Relaxed structures: P-43m Cu3NbSe4(110) on F-43m CdS(110)

1 cell of Cu3NbSe4(110) on 2 of CdS(110), with [001] along [001]; the film is strained by +4.3% and +4.3% in the plane and −2.6% along its normal. The learned potential PET-MAD placed the film on the substrate, for up to three pairs of terminations. DFT then relaxed up to 6 Å on each side of the interface, with the rest of the substrate held and the rest of the film rigid, and the same atoms of each slab alone.

The strained slab of P-43m Cu3NbSe4(110) alone (18 Cu, 6 Nb and 24 Se atoms), relaxed in r2SCAN+rVV10:
48
Lattice="0 5.862 0 -8.2902 0 0 0 0 38.4" pbc="T T F"
Se -4.073 4.282 7.577
Cu -2.224 2.953 7.964
Se -6.2 1.288 9.489
Nb -4.284 2.752 9.511
Se -2.231 1.302 9.595
Cu -4.233 5.682 9.579
Cu -6.353 2.738 11.431
Se -0.133 4.166 11.415
Cu -2.237 2.822 11.485
Se -4.308 4.161 11.52
Se -6.435 1.296 13.39
Se -2.123 1.287 13.391
Nb -0.133 2.723 13.389
Cu -0.136 5.659 13.394
Cu -6.348 2.783 15.328
Cu -2.199 2.783 15.325
Se -4.271 4.166 15.287
Se -0.13 4.166 15.367
Se -6.269 1.287 17.264
Se -2.29 1.296 17.263
Nb -4.278 2.723 17.262
Cu -4.281 5.659 17.267
Cu -6.344 2.783 19.199
Cu -2.203 2.783 19.201
Se -4.275 4.166 19.24
Se -0.126 4.166 19.161
Se -6.435 1.296 21.137
Se -2.123 1.287 21.137
Nb -0.133 2.723 21.136
Cu -0.136 5.659 21.14
Se -4.271 4.166 23.034
Cu -6.348 2.783 23.075
Cu -2.199 2.783 23.072
Se -0.13 4.166 23.113
Se -6.269 1.287 25.011
Se -2.29 1.296 25.01
Nb -4.278 2.723 25.009
Cu -4.281 5.659 25.014
Cu -6.373 2.831 26.907
Se -0.169 4.151 26.895
Cu -2.218 2.746 26.965
Se -4.281 4.167 26.986
Se -6.383 1.294 28.799
Cu -0.1 5.677 28.826
Se -2.06 1.289 28.902
Nb -0.142 2.741 28.896
Cu -6.324 3.001 30.379
Se -8.194 4.279 30.826
